Relaxed surfaces of InSbF4O2 (P2/c)

Miller indices refer to the conventional cell with roughly a = 15.4 Å, b = 4.9 Å, c = 5.4 Å, beta = 81.6°. A slab's termination, or an adsorbate's site, needn't be the most stable one. Unless it was free, the lattice is the bulk crystal's, which may come from another functional.

A (100) slab (16 F, 4 In, 8 O and 4 Sb atoms), relaxed in r2SCAN+rVV10:
32
Lattice="4.9579 0 0 0 5.3643 0 0 0 29.7137" pbc="T T F"
F 0.625 5.125 7.191
O 2.291 1.468 8.571
O 2.891 4.127 8.624
Sb 1.281 5.193 8.945
Sb 3.736 2.524 9.267
O 0.382 3.559 9.568
O 4.765 0.93 9.651
F 1.998 5.3 10.913
F 3.052 2.621 11.133
F 0.509 2.26 12.315
F 4.418 4.877 12.324
In 1.254 0.416 12.768
In 3.775 3.104 13.117
F 2.908 1.326 13.608
F 2.004 4.04 13.572
F 0.446 0.735 14.697
F 4.512 3.392 15.016
F 2.954 0.086 16.142
F 2.05 2.8 16.106
In 1.183 1.022 16.597
In 3.704 3.711 16.945
F 4.449 1.867 17.399
F 0.54 4.614 17.389
F 1.905 1.506 18.581
F 2.96 4.19 18.801
O 4.576 0.568 20.146
O 0.193 3.196 20.062
Sb 1.222 1.603 20.446
Sb 3.677 4.298 20.768
O 2.667 2.658 21.143
O 2.067 5.363 21.09
F 4.333 4.366 22.523

A (100) slab (32 F, 8 In, 16 O and 8 Sb atoms), relaxed in r2SCAN+rVV10 with the first 34 atoms held:
64
Lattice="4.9579 0 0 0 5.3643 0 0 0 45.0873" pbc="T T F"
F 0.459 0.722 14.857
F 4.499 3.404 14.857
F 2.942 0.123 16.117
F 2.016 2.805 16.117
In 1.22 1.039 16.77
In 3.738 3.721 16.77
F 4.425 1.905 17.397
F 0.533 4.587 17.397
F 1.935 1.511 18.688
F 3.022 4.193 18.688
O 4.659 0.554 20.102
O 0.299 3.236 20.102
Sb 1.248 1.618 20.602
Sb 3.71 4.301 20.602
O 2.794 2.669 21.095
O 2.164 5.351 21.095
F 0.559 1.754 22.544
F 4.399 4.436 22.544
O 2.794 0.839 23.992
O 2.164 3.521 23.992
Sb 1.248 1.889 24.486
Sb 3.71 4.571 24.486
O 0.299 0.272 24.985
O 4.659 2.954 24.985
F 1.935 1.997 26.399
F 3.022 4.679 26.399
F 4.425 1.602 27.69
F 0.533 4.284 27.69
In 1.22 2.469 28.318
In 3.738 5.151 28.318
F 2.016 0.703 28.97
F 2.942 3.385 28.97
F 4.499 0.103 30.23
F 0.459 2.785 30.23
F 0.492 5.098 7.219
O 2.141 1.471 8.572
O 2.756 4.136 8.63
Sb 1.146 5.193 8.976
Sb 3.605 2.523 9.233
O 4.614 0.928 9.634
O 0.241 3.558 9.592
F 1.834 5.312 10.96
F 2.904 2.616 11.091
F 0.443 2.226 12.31
F 4.345 4.899 12.321
In 1.162 0.406 12.887
In 3.677 3.094 12.999
F 2.873 1.316 13.595
F 1.943 4.012 13.591
F 3.015 2.177 31.497
F 2.085 4.873 31.493
In 1.281 3.096 32.089
In 3.796 0.42 32.2
F 0.613 1.291 32.766
F 4.515 3.963 32.777
F 2.054 3.574 33.997
F 3.124 0.877 34.127
O 4.717 2.632 35.495
O 0.344 5.261 35.453
Sb 1.353 3.667 35.854
Sb 3.812 0.997 36.111
O 2.202 2.054 36.457
O 2.817 4.718 36.516
F 4.466 1.092 37.868
